Relaxed structures from a DFT study of Ag at the coincidence interface of Cu(111) with N-terminated TiN(111)

They can include metastable forms and reference structures, such as a clean host or a free molecule. Learned potentials proposed many of the starting structures, and made any amorphous part.

A periodic cell (AgCu83N36Ti27), relaxed in r2SCAN with the first 30 atoms held:
147
Lattice="7.5849 4.3791 0 -7.5849 4.3791 0 0 0 22.9093" pbc="T T T"
Ti -0.851 1.461 18.439
Ti -3.37 2.925 18.439
Ti 1.687 2.925 18.439
Ti -5.907 4.39 18.439
Ti -0.851 4.391 18.439
Ti 4.206 4.391 18.439
Ti -3.379 5.839 18.439
Ti 1.677 5.84 18.439
Ti -0.841 7.304 18.439
N -5.062 2.926 19.383
N -0.005 2.925 19.383
N 5.052 2.926 19.383
N -0.005 0.006 19.515
N -2.533 1.466 19.525
N 2.523 1.466 19.525
N -2.533 4.385 19.515
N 2.523 4.385 19.515
N -0.005 5.845 19.525
Cu -1.255 0.756 21.129
Cu -2.557 2.927 21.129
Cu 2.499 2.927 21.129
Cu -6.315 5.093 21.129
Cu -3.784 5.135 21.129
Cu -1.259 5.093 21.129
Cu 1.273 5.135 21.129
Cu 3.798 5.093 21.129
Cu -0.029 7.306 21.129
Cu -5.062 2.926 21.278
Cu -0.005 2.925 21.278
Cu 5.052 2.926 21.278
Cu -0.005 0.005 0.265
Cu -1.283 2.195 0.311
Cu 1.265 2.184 0.309
Cu 3.774 2.195 0.309
Cu -5.055 4.396 0.309
Cu -2.534 4.384 0.265
Cu 0 4.396 0.311
Cu 2.523 4.383 0.265
Cu 5.058 4.396 0.311
Cu -1.263 6.563 0.311
Cu 1.246 6.573 0.311
Cu 3.793 6.562 0.311
Cu -2.534 1.465 2.375
Cu -0.007 1.461 2.356
Cu 2.523 1.465 2.368
Cu -6.327 3.656 2.355
Cu -3.793 3.655 2.355
Cu -1.275 3.659 2.358
Cu 1.262 3.656 2.355
Cu 3.786 3.657 2.356
Cu 6.324 3.658 2.357
Cu -2.534 5.841 2.356
Cu -0.005 5.845 2.375
Cu 2.522 5.836 2.358
Cu -1.263 0.739 4.423
Cu 1.26 0.735 4.411
Cu -2.536 2.927 4.423
Cu -0.012 2.931 4.41
Cu 2.526 2.927 4.411
Cu 5.063 2.931 4.41
Cu -3.794 5.115 4.411
Cu -1.271 5.119 4.422
Cu 1.26 5.11 4.422
Cu 3.791 5.11 4.423
Cu 0.002 7.307 4.422
Cu 2.526 7.295 4.41
Cu 1.239 2.21 6.446
Cu 3.814 2.21 6.447
Cu -5.057 4.36 6.446
Cu 0.005 0.01 6.477
Cu -1.277 2.201 6.483
Cu -2.534 4.389 6.478
Cu -0.01 4.395 6.481
Cu 2.528 4.38 6.478
Cu 5.066 4.395 6.482
Cu -1.254 6.58 6.481
Cu 1.26 6.564 6.481
Cu 3.793 6.564 6.483
Cu -0.06 1.452 8.548
Cu -3.751 3.612 8.547
Cu -1.265 3.663 8.546
Cu 1.249 3.708 8.543
Cu 3.81 3.715 8.548
Cu 6.327 3.654 8.545
Cu -2.477 5.832 8.544
Cu 2.523 5.841 8.546
Cu 1.227 7.997 8.544
Cu -2.529 1.467 8.587
Ag 2.528 1.467 8.608
Cu -0.001 5.847 8.585
Cu -5.058 2.934 10.498
Cu 0.007 2.922 10.498
Cu 5.048 2.921 10.498
Cu -2.493 2.917 10.647
Cu -1.262 5.131 10.648
Cu 1.248 5.111 10.646
Cu 6.293 5.089 10.646
Cu 3.782 5.152 10.648
Cu 0.01 7.296 10.646
Cu 1.222 0.735 10.723
Cu 2.547 2.962 10.722
Cu -3.773 5.08 10.722
N -0.005 0.005 12.261
N -2.529 1.464 12.264
N 2.527 1.464 12.276
N -2.528 4.38 12.261
N 2.529 4.387 12.261
N -0.001 5.843 12.263
N -5.057 2.927 12.396
N 0 2.921 12.396
N 5.052 2.924 12.396
Ti -1.692 2.925 13.34
Ti 0.843 4.39 13.34
Ti 5.901 4.39 13.34
Ti -1.684 5.841 13.34
Ti 3.372 5.84 13.34
Ti 0.837 7.304 13.34
Ti 0.844 1.463 13.357
Ti 3.366 2.924 13.357
Ti -4.214 4.389 13.357
N -0.847 1.463 14.665
N -3.371 2.924 14.665
N 1.684 2.926 14.666
N -5.904 4.384 14.666
N -0.847 4.386 14.662
N 4.211 4.387 14.665
N -3.373 5.843 14.666
N 1.682 5.842 14.662
N -0.843 7.304 14.662
Ti -0.003 0.005 15.891
Ti -2.531 1.465 15.891
Ti 2.525 1.465 15.895
Ti -5.06 2.925 15.891
Ti -0.003 2.926 15.891
Ti 5.054 2.924 15.891
Ti -2.531 4.386 15.891
Ti 2.524 4.385 15.891
Ti -0.003 5.844 15.89
N 0.84 1.464 17.119
N -1.691 2.925 17.118
N 3.366 2.925 17.119
N -4.216 4.386 17.119
N 0.84 4.387 17.119
N 5.897 4.387 17.118
N -1.688 5.843 17.119
N 3.369 5.843 17.119
N 0.837 7.304 17.118

A periodic cell (AgCu83N36Ti27), relaxed in r2SCAN with the first 30 atoms held:
147
Lattice="7.5849 4.3791 0 -7.5849 4.3791 0 0 0 22.9093" pbc="T T T"
Ti -0.851 1.461 18.439
Ti -3.37 2.925 18.439
Ti 1.687 2.925 18.439
Ti -5.907 4.39 18.439
Ti -0.851 4.391 18.439
Ti 4.206 4.391 18.439
Ti -3.379 5.839 18.439
Ti 1.677 5.84 18.439
Ti -0.841 7.304 18.439
N -5.062 2.926 19.383
N -0.005 2.925 19.383
N 5.052 2.926 19.383
N -0.005 0.006 19.515
N -2.533 1.466 19.525
N 2.523 1.466 19.525
N -2.533 4.385 19.515
N 2.523 4.385 19.515
N -0.005 5.845 19.525
Cu -1.255 0.756 21.129
Cu -2.557 2.927 21.129
Cu 2.499 2.927 21.129
Cu -6.315 5.093 21.129
Cu -3.784 5.135 21.129
Cu -1.259 5.093 21.129
Cu 1.273 5.135 21.129
Cu 3.798 5.093 21.129
Cu -0.029 7.306 21.129
Cu -5.062 2.926 21.278
Cu -0.005 2.925 21.278
Cu 5.052 2.926 21.278
Cu -0.004 0.005 0.266
Cu -1.281 2.197 0.309
Cu 1.266 2.185 0.308
Cu 3.774 2.196 0.31
Cu -5.054 4.396 0.311
Cu -2.534 4.386 0.266
Cu 0.002 4.398 0.308
Cu 2.525 4.386 0.264
Cu 5.06 4.398 0.31
Cu -1.264 6.566 0.311
Cu 1.247 6.575 0.31
Cu 3.795 6.566 0.31
Cu -2.526 1.472 2.37
Cu -0.003 1.463 2.355
Cu 2.524 1.467 2.368
Cu -6.326 3.656 2.358
Cu -3.791 3.659 2.362
Cu -1.27 3.663 2.354
Cu 1.266 3.66 2.351
Cu 3.789 3.662 2.354
Cu 6.322 3.66 2.362
Cu -2.537 5.846 2.359
Cu -0.005 5.849 2.368
Cu 2.526 5.844 2.354
Cu -1.258 0.744 4.422
Cu -5.055 2.926 4.423
Cu -2.523 2.936 4.422
Cu 0 2.931 4.407
Cu 2.53 2.93 4.407
Cu 5.053 2.935 4.423
Cu -6.321 5.108 4.41
Cu -3.798 5.122 4.423
Cu -1.275 5.127 4.41
Cu 1.264 5.123 4.407
Cu 3.805 5.128 4.406
Cu -0.002 7.305 4.424
Cu 1.269 2.168 6.438
Cu -0.026 4.414 6.439
Cu 2.564 4.412 6.422
Cu 0.004 0.003 6.473
Cu -3.774 2.208 6.481
Cu -1.257 2.208 6.491
Cu 3.784 2.206 6.491
Cu -5.053 4.386 6.485
Cu -2.535 4.4 6.473
Cu 5.072 4.406 6.481
Cu -1.269 6.586 6.487
Cu 1.261 6.574 6.491
Cu -6.325 3.674 8.545
Cu -3.777 3.664 8.548
Ag 1.289 3.671 8.549
Cu 3.852 3.676 8.541
Cu 6.334 3.667 8.547
Cu -2.531 5.843 8.546
Cu 2.557 5.897 8.539
Cu -0.027 1.423 8.551
Cu -2.522 1.48 8.59
Cu -1.315 3.677 8.55
Cu -5.023 5.806 8.597
Cu -0.023 5.904 8.598
Cu -5.064 2.941 10.504
Cu -0.055 2.904 10.535
Cu -2.522 7.301 10.505
Cu 1.25 0.769 10.645
Cu -1.274 5.138 10.645
Cu 3.765 5.134 10.633
Cu -2.53 2.92 10.657
Cu 2.575 2.908 10.707
Cu -3.797 5.092 10.656
Cu 1.24 5.137 10.716
Cu 6.285 5.094 10.654
Cu 0.017 7.329 10.654
N -0.001 0.003 12.257
N -2.531 1.461 12.266
N 2.526 1.463 12.269
N -2.531 4.383 12.257
N 2.527 4.382 12.259
N -0.004 5.841 12.271
N -5.059 2.923 12.398
N -0.001 2.924 12.414
N 5.053 2.922 12.399
Ti 0.844 1.457 13.344
Ti -1.696 2.924 13.343
Ti -4.214 4.39 13.342
Ti 5.9 4.388 13.341
Ti -1.685 5.838 13.34
Ti 3.372 5.838 13.34
Ti 0.835 7.304 13.344
Ti 3.365 2.925 13.354
Ti 0.844 4.388 13.357
N -0.847 1.462 14.665
N -3.372 2.924 14.664
N 1.684 2.924 14.668
N -5.904 4.385 14.664
N -0.848 4.385 14.666
N 4.21 4.385 14.664
N -3.375 5.841 14.665
N 1.682 5.842 14.665
N -0.844 7.303 14.664
Ti -0.003 0.004 15.891
Ti -2.533 1.463 15.891
Ti 2.524 1.464 15.893
Ti -5.06 2.923 15.89
Ti -0.003 2.923 15.893
Ti 5.054 2.924 15.891
Ti -2.532 4.385 15.89
Ti 2.525 4.385 15.893
Ti -0.004 5.844 15.893
N 0.84 1.463 17.119
N -1.692 2.924 17.118
N 3.366 2.924 17.119
N -4.217 4.386 17.119
N 0.84 4.386 17.119
N 5.896 4.386 17.118
N -1.688 5.843 17.119
N 3.368 5.843 17.119
N 0.837 7.304 17.119

A periodic cell (AgCu83N36Ti27), relaxed in r2SCAN with the first 30 atoms held:
147
Lattice="7.5849 4.3791 0 -7.5849 4.3791 0 0 0 22.9093" pbc="T T T"
Ti -0.851 1.461 18.439
Ti -3.37 2.925 18.439
Ti 1.687 2.925 18.439
Ti -5.907 4.39 18.439
Ti -0.851 4.391 18.439
Ti 4.206 4.391 18.439
Ti -3.379 5.839 18.439
Ti 1.677 5.84 18.439
Ti -0.841 7.304 18.439
N -5.062 2.926 19.383
N -0.005 2.925 19.383
N 5.052 2.926 19.383
N -0.005 0.006 19.515
N -2.533 1.466 19.525
N 2.523 1.466 19.525
N -2.533 4.385 19.515
N 2.523 4.385 19.515
N -0.005 5.845 19.525
Cu -1.255 0.756 21.129
Cu -2.557 2.927 21.129
Cu 2.499 2.927 21.129
Cu -6.315 5.093 21.129
Cu -3.784 5.135 21.129
Cu -1.259 5.093 21.129
Cu 1.273 5.135 21.129
Cu 3.798 5.093 21.129
Cu -0.029 7.306 21.129
Cu -5.062 2.926 21.278
Cu -0.005 2.925 21.278
Cu 5.052 2.926 21.278
Cu -0.004 0.003 0.263
Cu -1.282 2.193 0.308
Cu 1.265 2.182 0.306
Cu 3.774 2.193 0.306
Cu -5.055 4.393 0.309
Cu -2.534 4.382 0.264
Cu 0 4.395 0.308
Cu 2.523 4.382 0.262
Cu 5.059 4.395 0.308
Cu -1.263 6.561 0.308
Cu 1.246 6.572 0.309
Cu 3.793 6.561 0.308
Cu 1.263 3.654 2.348
Cu 3.787 3.655 2.349
Cu -2.531 1.463 2.368
Cu -0.003 1.458 2.35
Cu 2.524 1.461 2.362
Cu -3.792 3.65 2.354
Cu -1.273 3.655 2.355
Cu 6.324 3.654 2.353
Cu -2.535 5.837 2.35
Cu -0.007 5.842 2.369
Cu 2.523 5.834 2.351
Cu 1.258 8.03 2.355
Cu -1.256 0.737 4.41
Cu -2.531 2.92 4.422
Cu -0.004 2.924 4.405
Cu 2.527 2.922 4.399
Cu 5.058 2.924 4.404
Cu -6.321 5.108 4.405
Cu -3.796 5.107 4.405
Cu -1.275 5.115 4.412
Cu 1.259 5.111 4.408
Cu 3.794 5.111 4.407
Cu -0.001 7.3 4.421
Cu 2.526 7.289 4.412
Cu 1.265 2.188 6.448
Cu 2.529 4.383 6.44
Cu 5.08 4.397 6.449
Cu -3.793 6.567 6.447
Cu -1.262 2.196 6.481
Cu -7.572 4.383 6.466
Cu -5.055 4.361 6.451
Cu -2.538 4.382 6.468
Cu -0.019 4.396 6.453
Cu -1.267 6.573 6.481
Cu 1.259 6.558 6.487
Cu 3.797 6.557 6.486
Cu 1.226 3.677 8.447
Cu 3.845 3.688 8.44
Cu 0.009 1.458 8.535
Cu -3.782 3.633 8.534
Cu -1.284 3.673 8.529
Cu -5.057 5.781 8.477
Cu -2.545 5.837 8.536
Cu -1.232 8.043 8.525
Cu 1.263 8.021 8.533
Cu -2.51 1.47 8.579
Cu -0.014 5.848 8.581
Cu 2.525 5.811 8.55
Cu -0.042 2.936 10.482
Ag 2.559 2.931 10.489
Cu -2.468 7.317 10.482
Cu 2.526 7.299 10.498
Cu -2.502 2.928 10.638
Cu -3.791 5.048 10.634
Cu -6.342 5.09 10.637
Cu -1.282 5.139 10.639
Cu 1.224 5.142 10.65
Cu 6.321 5.106 10.636
Cu 0.023 7.306 10.637
Cu 3.814 5.184 10.652
N -0.003 0.004 12.254
N -2.531 1.467 12.265
N -2.53 4.383 12.255
N 2.525 4.415 12.321
N -5.06 5.814 12.324
N -0.004 5.843 12.264
N -5.057 2.924 12.399
N 0.004 2.925 12.388
N 5.044 2.924 12.387
Ti 0.845 1.46 13.344
Ti -1.686 2.926 13.336
Ti 0.845 4.392 13.347
Ti 5.899 4.39 13.332
Ti -1.687 5.84 13.334
Ti 0.835 7.305 13.339
Ti 3.363 2.926 13.351
Ti -4.21 4.384 13.351
Ti 3.374 5.847 13.355
N -0.849 1.462 14.661
N -3.368 2.926 14.672
N 1.681 2.925 14.671
N -5.906 4.383 14.671
N -0.849 4.388 14.662
N 4.212 4.385 14.668
N -3.373 5.843 14.667
N 1.679 5.846 14.671
N -0.846 7.305 14.659
Ti -0.008 0.005 15.89
Ti -2.53 1.465 15.895
Ti 2.524 1.464 15.895
Ti -5.061 2.925 15.897
Ti -0.008 2.925 15.892
Ti 5.055 2.925 15.892
Ti -2.53 4.385 15.894
Ti 2.523 4.386 15.896
Ti -0.007 5.845 15.891
N 0.839 1.464 17.118
N -1.691 2.925 17.12
N 3.365 2.925 17.119
N -4.217 4.387 17.121
N 0.839 4.387 17.119
N 5.896 4.386 17.119
N -1.689 5.844 17.12
N 3.368 5.844 17.121
N 0.837 7.304 17.118

A periodic cell (AgCu83N36Ti27), relaxed in r2SCAN with the first 30 atoms held:
147
Lattice="7.5849 4.3791 0 -7.5849 4.3791 0 0 0 22.9093" pbc="T T T"
Ti -0.851 1.461 18.439
Ti -3.37 2.925 18.439
Ti 1.687 2.925 18.439
Ti -5.907 4.39 18.439
Ti -0.851 4.391 18.439
Ti 4.206 4.391 18.439
Ti -3.379 5.839 18.439
Ti 1.677 5.84 18.439
Ti -0.841 7.304 18.439
N -5.062 2.926 19.383
N -0.005 2.925 19.383
N 5.052 2.926 19.383
N -0.005 0.006 19.515
N -2.533 1.466 19.525
N 2.523 1.466 19.525
N -2.533 4.385 19.515
N 2.523 4.385 19.515
N -0.005 5.845 19.525
Cu -1.255 0.756 21.129
Cu -2.557 2.927 21.129
Cu 2.499 2.927 21.129
Cu -6.315 5.093 21.129
Cu -3.784 5.135 21.129
Cu -1.259 5.093 21.129
Cu 1.273 5.135 21.129
Cu 3.798 5.093 21.129
Cu -0.029 7.306 21.129
Cu -5.062 2.926 21.278
Cu -0.005 2.925 21.278
Cu 5.052 2.926 21.278
Cu -0.004 0.004 0.264
Cu -1.282 2.195 0.307
Cu 1.266 2.184 0.306
Cu 3.775 2.195 0.309
Cu -5.055 4.396 0.309
Cu -2.534 4.385 0.264
Cu 0.002 4.396 0.306
Cu 2.525 4.385 0.264
Cu 5.059 4.396 0.308
Cu -1.263 6.563 0.308
Cu 1.247 6.573 0.309
Cu 3.794 6.564 0.309
Cu -0.004 1.459 2.348
Cu -1.271 3.659 2.348
Cu 1.267 3.658 2.348
Cu -2.53 1.467 2.364
Cu 2.523 1.467 2.365
Cu -6.326 3.655 2.356
Cu -3.794 3.658 2.355
Cu 3.79 3.66 2.355
Cu 6.322 3.653 2.354
Cu -2.535 5.842 2.356
Cu -0.003 5.843 2.364
Cu 2.526 5.842 2.356
Cu -1.263 0.733 4.406
Cu 1.262 0.733 4.406
Cu -5.057 2.926 4.423
Cu -2.532 2.93 4.406
Cu -0.001 2.927 4.396
Cu 2.53 2.931 4.406
Cu 5.056 2.927 4.422
Cu -3.803 5.122 4.413
Cu -1.27 5.117 4.406
Cu 1.268 5.117 4.406
Cu 3.802 5.122 4.412
Cu -0.001 7.294 4.412
Cu -1.269 2.195 6.446
Cu 1.271 2.194 6.445
Cu -2.55 4.4 6.441
Cu 0.002 4.395 6.445
Cu 2.553 4.401 6.441
Cu 0.002 8.74 6.44
Cu -3.781 2.203 6.484
Cu 3.782 2.204 6.485
Cu -5.064 4.394 6.485
Cu 5.069 4.394 6.484
Cu -1.264 6.564 6.484
Cu 1.264 6.566 6.486
Cu -0.002 1.4 8.436
Cu -1.318 3.695 8.436
Cu 1.326 3.688 8.435
Cu -3.793 3.668 8.537
Cu 3.804 3.678 8.536
Cu -2.548 5.844 8.537
Cu 2.541 5.845 8.537
Cu -1.249 8.019 8.535
Cu 1.259 8.029 8.538
Cu -2.511 1.478 8.585
Cu 2.514 1.477 8.586
Cu 0.003 5.83 8.586
Ag 0.001 2.927 10.405
Cu -5.055 2.926 10.494
Cu 5.058 2.927 10.494
Cu -2.563 2.936 10.649
Cu 2.6 2.936 10.638
Cu -3.814 5.106 10.64
Cu 1.291 5.144 10.649
Cu 3.797 5.142 10.64
Cu 6.293 5.051 10.637
Cu -1.304 5.174 10.639
Cu 0.022 7.292 10.639
Cu -6.307 5.081 10.651
N -0.002 0.007 12.254
N -2.527 1.466 12.265
N 2.524 1.465 12.265
N -2.527 4.383 12.254
N 2.525 4.382 12.254
N -0.001 5.841 12.265
N -5.058 2.924 12.394
N 5.055 2.924 12.394
N -0.002 2.924 12.493
Ti 3.364 2.925 13.34
Ti -4.212 4.391 13.337
Ti 5.9 4.39 13.34
Ti -1.685 5.84 13.34
Ti 3.373 5.838 13.337
Ti 0.834 7.305 13.338
Ti 0.848 1.453 13.355
Ti -1.702 2.925 13.356
Ti 0.849 4.398 13.354
N -0.849 1.459 14.675
N -3.374 2.925 14.665
N 1.69 2.925 14.676
N -5.902 4.384 14.665
N -0.849 4.39 14.675
N 4.21 4.386 14.661
N -3.375 5.842 14.661
N 1.683 5.845 14.665
N -0.844 7.304 14.661
Ti -0.004 0.002 15.893
Ti -2.534 1.463 15.894
Ti 2.528 1.463 15.894
Ti -5.06 2.925 15.893
Ti -0.003 2.925 15.899
Ti 5.053 2.925 15.889
Ti -2.535 4.387 15.893
Ti 2.528 4.386 15.893
Ti -0.004 5.847 15.894
N 0.84 1.464 17.119
N -1.692 2.925 17.119
N 3.366 2.925 17.118
N -4.217 4.387 17.121
N 0.84 4.387 17.12
N 5.896 4.386 17.118
N -1.688 5.843 17.118
N 3.368 5.843 17.12
N 0.837 7.304 17.12

A periodic cell (Cu84N36Ti27), relaxed in r2SCAN with the first 30 atoms held:
147
Lattice="7.5849 4.3791 0 -7.5849 4.3791 0 0 0 22.9093" pbc="T T T"
Ti -0.851 1.461 18.439
Ti -3.37 2.925 18.439
Ti 1.687 2.925 18.439
Ti -5.907 4.39 18.439
Ti -0.851 4.391 18.439
Ti 4.206 4.391 18.439
Ti -3.379 5.839 18.439
Ti 1.677 5.84 18.439
Ti -0.841 7.304 18.439
N -5.062 2.926 19.383
N -0.005 2.925 19.383
N 5.052 2.926 19.383
N -0.005 0.006 19.515
N -2.533 1.466 19.525
N 2.523 1.466 19.525
N -2.533 4.385 19.515
N 2.523 4.385 19.515
N -0.005 5.845 19.525
Cu -1.255 0.756 21.129
Cu -2.557 2.927 21.129
Cu 2.499 2.927 21.129
Cu -6.315 5.093 21.129
Cu -3.784 5.135 21.129
Cu -1.259 5.093 21.129
Cu 1.273 5.135 21.129
Cu 3.798 5.093 21.129
Cu -0.029 7.306 21.129
Cu -5.062 2.926 21.278
Cu -0.005 2.925 21.278
Cu 5.052 2.926 21.278
Cu -0.005 0.005 0.271
Cu -1.282 2.194 0.316
Cu 1.264 2.184 0.316
Cu 3.774 2.194 0.316
Cu -5.056 4.395 0.316
Cu -2.534 4.384 0.271
Cu 0.001 4.395 0.316
Cu 2.523 4.384 0.271
Cu 5.057 4.396 0.316
Cu -1.264 6.563 0.316
Cu 1.246 6.574 0.316
Cu 3.793 6.563 0.316
Cu -2.534 1.465 2.382
Cu -0.006 1.461 2.369
Cu 2.523 1.465 2.382
Cu -6.328 3.657 2.369
Cu -3.793 3.656 2.368
Cu -1.272 3.657 2.369
Cu 1.263 3.656 2.368
Cu 3.785 3.657 2.369
Cu 6.32 3.656 2.368
Cu -2.535 5.84 2.369
Cu -0.005 5.844 2.382
Cu 2.522 5.84 2.369
Cu -1.267 0.736 4.434
Cu 1.261 0.736 4.434
Cu -5.06 2.926 4.434
Cu -2.532 2.926 4.434
Cu -0.003 2.926 4.434
Cu 2.525 2.926 4.434
Cu 5.053 2.926 4.434
Cu -3.796 5.115 4.434
Cu -1.267 5.115 4.434
Cu 1.261 5.115 4.434
Cu 3.789 5.115 4.434
Cu -0.003 7.305 4.434
Cu -0.001 0.007 6.486
Cu -3.792 2.194 6.499
Cu -1.27 2.195 6.5
Cu 1.265 2.194 6.499
Cu 3.787 2.195 6.5
Cu -5.057 4.391 6.499
Cu -2.529 4.386 6.486
Cu 0 4.391 6.499
Cu 2.527 4.386 6.486
Cu 5.056 4.391 6.499
Cu -1.263 6.573 6.499
Cu 1.258 6.574 6.5
Cu -2.53 1.467 8.597
Cu -0.007 1.456 8.552
Cu 2.527 1.467 8.597
Cu -6.328 3.667 8.552
Cu -3.781 3.657 8.552
Cu -1.271 3.667 8.552
Cu 1.276 3.657 8.551
Cu 3.785 3.667 8.552
Cu 6.332 3.657 8.551
Cu -2.535 5.835 8.552
Cu -0.001 5.847 8.597
Cu 2.521 5.835 8.552
Cu -5.058 2.925 10.498
Cu -0.002 2.925 10.498
Cu 5.055 2.925 10.498
Cu 1.253 0.757 10.649
Cu -2.507 2.924 10.648
Cu 2.55 2.924 10.648
Cu -3.808 5.096 10.648
Cu -1.276 5.136 10.649
Cu 1.249 5.096 10.648
Cu 3.781 5.136 10.649
Cu 6.305 5.096 10.648
Cu 0.021 7.304 10.648
N -0.002 0.004 12.25
N -2.53 4.383 12.25
N 2.527 4.384 12.25
N -2.53 1.464 12.26
N 2.527 1.464 12.26
N -0.002 5.843 12.26
N -5.058 2.924 12.393
N -0.002 2.924 12.393
N 5.055 2.924 12.393
Ti 0.844 1.46 13.337
Ti -1.693 2.925 13.336
Ti 3.363 2.925 13.337
Ti -4.213 4.39 13.337
Ti 0.844 4.39 13.336
Ti 5.901 4.39 13.336
Ti -1.685 5.839 13.336
Ti 3.372 5.839 13.336
Ti 0.835 7.304 13.336
N -0.847 1.463 14.659
N -3.372 2.925 14.659
N 1.685 2.925 14.659
N -5.903 4.386 14.659
N -0.847 4.386 14.659
N 4.21 4.386 14.659
N -3.375 5.842 14.659
N 1.682 5.842 14.659
N -0.844 7.304 14.659
Ti -0.003 0.005 15.887
Ti -2.532 1.465 15.888
Ti 2.525 1.465 15.888
Ti -5.06 2.925 15.888
Ti -0.003 2.925 15.888
Ti 5.053 2.925 15.888
Ti -2.532 4.385 15.887
Ti 2.525 4.385 15.887
Ti -0.003 5.844 15.888
N 0.84 1.464 17.116
N -1.691 2.925 17.116
N 3.365 2.925 17.116
N -4.217 4.386 17.116
N 0.84 4.386 17.116
N 5.896 4.386 17.116
N -1.688 5.843 17.116
N 3.368 5.843 17.116
N 0.837 7.304 17.116

A slab (AgCu83N36Ti27), relaxed in r2SCAN with the first 30 atoms held:
147
Lattice="7.5849 4.3791 0 -7.5849 4.3791 0 0 0 34.14" pbc="T T F"
Ti -0.851 1.46 12.562
Ti -3.37 2.925 12.562
Ti 1.687 2.925 12.562
Ti -5.908 4.39 12.562
Ti -0.851 4.39 12.562
Ti 4.206 4.39 12.562
Ti -3.38 5.839 12.562
Ti 1.677 5.839 12.562
Ti -0.842 7.304 12.562
N -5.062 2.925 13.506
N -0.005 2.925 13.506
N 5.052 2.925 13.506
N -0.005 0.006 13.638
N -2.534 1.465 13.649
N 2.523 1.465 13.649
N -2.534 4.385 13.638
N 2.523 4.385 13.638
N -0.005 5.844 13.649
Cu -1.256 0.756 15.253
Cu -2.558 2.927 15.253
Cu 2.499 2.927 15.253
Cu -6.316 5.093 15.253
Cu -3.784 5.134 15.253
Cu -1.259 5.093 15.253
Cu 1.273 5.135 15.253
Cu 3.798 5.093 15.253
Cu -0.029 7.306 15.253
Cu -5.062 2.925 15.401
Cu -0.005 2.925 15.401
Cu 5.052 2.925 15.401
N -0.005 0.006 6.501
N -2.534 1.466 6.501
N 2.523 1.466 6.501
N -5.062 2.925 6.501
N -0.005 2.926 6.501
N 5.051 2.925 6.501
N -2.534 4.385 6.501
N 2.523 4.385 6.501
N -0.006 5.845 6.501
Ti 0.837 1.466 7.309
Ti -1.691 2.926 7.309
Ti 3.366 2.925 7.309
Ti -4.219 4.385 7.309
Ti 0.837 4.385 7.309
Ti 5.894 4.385 7.309
Ti -1.691 5.845 7.309
Ti 3.365 5.845 7.309
Ti 0.837 7.305 7.309
N -0.848 1.465 8.846
N -3.375 2.925 8.846
N 1.681 2.925 8.846
N -5.905 4.385 8.846
N -0.848 4.385 8.846
N 4.208 4.385 8.846
N -3.377 5.844 8.846
N 1.68 5.844 8.846
N -0.847 7.304 8.846
Ti -0.005 0.005 9.991
Ti -2.533 1.464 9.992
Ti 2.524 1.464 9.992
Ti -5.061 2.924 9.993
Ti -0.005 2.924 9.993
Ti 5.052 2.924 9.993
Ti -2.533 4.384 9.991
Ti 2.524 4.384 9.991
Ti -0.005 5.844 9.992
N 0.838 1.465 11.236
N -1.69 2.924 11.236
N 3.366 2.924 11.236
N -4.219 4.384 11.236
N 0.838 4.384 11.236
N 5.894 4.384 11.236
N -1.69 5.844 11.236
N 3.366 5.844 11.236
N 0.838 7.304 11.236
Cu -0.005 0.005 17.307
Cu -2.533 4.384 17.307
Cu 2.523 4.385 17.308
Cu -1.282 2.196 17.353
Cu 1.265 2.184 17.354
Cu 3.775 2.196 17.354
Cu -5.054 4.396 17.353
Cu 0.003 4.395 17.353
Cu 5.058 4.395 17.354
Cu -1.263 6.563 17.353
Cu 1.247 6.575 17.353
Cu 3.793 6.563 17.353
Cu -2.535 1.465 19.422
Cu -0.008 1.46 19.408
Cu 2.523 1.466 19.424
Cu -6.329 3.659 19.407
Cu -3.793 3.657 19.407
Cu -1.272 3.657 19.407
Cu 1.264 3.656 19.409
Cu 3.783 3.657 19.409
Cu 6.319 3.655 19.407
Cu -2.535 5.839 19.408
Cu -0.005 5.844 19.422
Cu 2.521 5.84 19.408
Cu -1.27 0.734 21.478
Cu 1.259 0.738 21.48
Cu -5.06 2.928 21.469
Cu -2.532 2.926 21.476
Cu -0.002 2.924 21.471
Cu 2.524 2.926 21.485
Cu 5.051 2.924 21.471
Cu -3.796 5.117 21.48
Cu -1.267 5.113 21.478
Cu 1.263 5.114 21.48
Cu 3.785 5.113 21.48
Cu -0.004 7.305 21.476
Cu -0.005 0.007 23.538
Cu -3.798 2.196 23.537
Cu -1.267 2.195 23.537
Cu -5.061 4.389 23.542
Cu -2.532 4.386 23.538
Cu 0 4.382 23.542
Cu 5.049 4.383 23.542
Cu -1.269 6.574 23.537
Cu 1.262 6.575 23.537
Cu 1.261 2.197 23.553
Cu 3.788 2.197 23.553
Cu 2.524 4.383 23.554
Cu -2.527 1.468 25.591
Cu 0.001 1.468 25.602
Cu 2.527 1.467 25.622
Cu -6.321 3.654 25.591
Cu -3.795 3.654 25.591
Cu -1.268 3.659 25.591
Cu 1.262 3.657 25.623
Cu 3.791 3.657 25.623
Cu 6.321 3.659 25.592
Cu -2.532 5.847 25.601
Cu -0.004 5.847 25.59
Cu 2.527 5.843 25.601
Cu -1.27 0.735 27.64
Cu -5.06 2.928 27.639
Cu -2.531 2.925 27.638
Cu -0.061 2.924 27.646
Cu -6.355 5.066 27.646
Cu -3.765 5.066 27.646
Cu -1.265 5.114 27.639
Cu 1.234 5.166 27.646
Cu 3.816 5.166 27.646
Cu -2.474 7.303 27.646
Cu -0.003 7.305 27.638
Ag 2.525 2.925 27.951
